Relaxed crystal structures

Sc3Pt3AlSi2 (P-62m), relaxed in r2SCAN:
{"group": "P-62m", "cell": {"a": 6.517, "c": 4.03}, "sites": [["Sc", "3f", 0.5659, 0, 0], ["Pt", "3g", 0.252, 0, 0.5], ["Al", "1a", 0, 0, 0], ["Si", "2d", "1/3", "2/3", 0.5]]}

Lu3Pt3AlSi2 (P-62m), relaxed in r2SCAN:
{"group": "P-62m", "cell": {"a": 6.667, "c": 4.105}, "sites": [["Lu", "3f", 0.5682, 0, 0], ["Pt", "3g", 0.2488, 0, 0.5], ["Al", "1a", 0, 0, 0], ["Si", "2d", "1/3", "2/3", 0.5]]}

ScIrSi (P-62m), relaxed in r2SCAN:
{"group": "P-62m", "cell": {"a": 6.541, "c": 3.799}, "sites": [["Sc", "3f", 0.5812, 0, 0], ["Ir", "3g", 0.2469, 0, 0.5], ["Si", "1a", 0, 0, 0], ["Si", "2d", "1/3", "2/3", 0.5]]}

ScPtSi (P-62m), relaxed in r2SCAN:
{"group": "P-62m", "cell": {"a": 6.818, "c": 3.711}, "sites": [["Sc", "3f", 0.5967, 0, 0], ["Si", "3g", 0.2586, 0, 0.5], ["Pt", "1a", 0, 0, 0], ["Pt", "2d", "1/3", "2/3", 0.5]]}

Sc4Pt3Si2 (P-62m), relaxed in r2SCAN:
{"group": "P-62m", "cell": {"a": 6.618, "c": 4.127}, "sites": [["Sc", "3f", 0.5552, 0, 0], ["Pt", "3g", 0.2604, 0, 0.5], ["Sc", "1a", 0, 0, 0], ["Si", "2d", "1/3", "2/3", 0.5]]}

Sc3Pt3BeSi2 (P-62m), relaxed in r2SCAN:
{"group": "P-62m", "cell": {"a": 6.493, "c": 3.857}, "sites": [["Sc", "3f", 0.588, 0, 0], ["Pt", "3g", 0.2457, 0, 0.5], ["Be", "1a", 0, 0, 0], ["Si", "2d", "1/3", "2/3", 0.5]]}
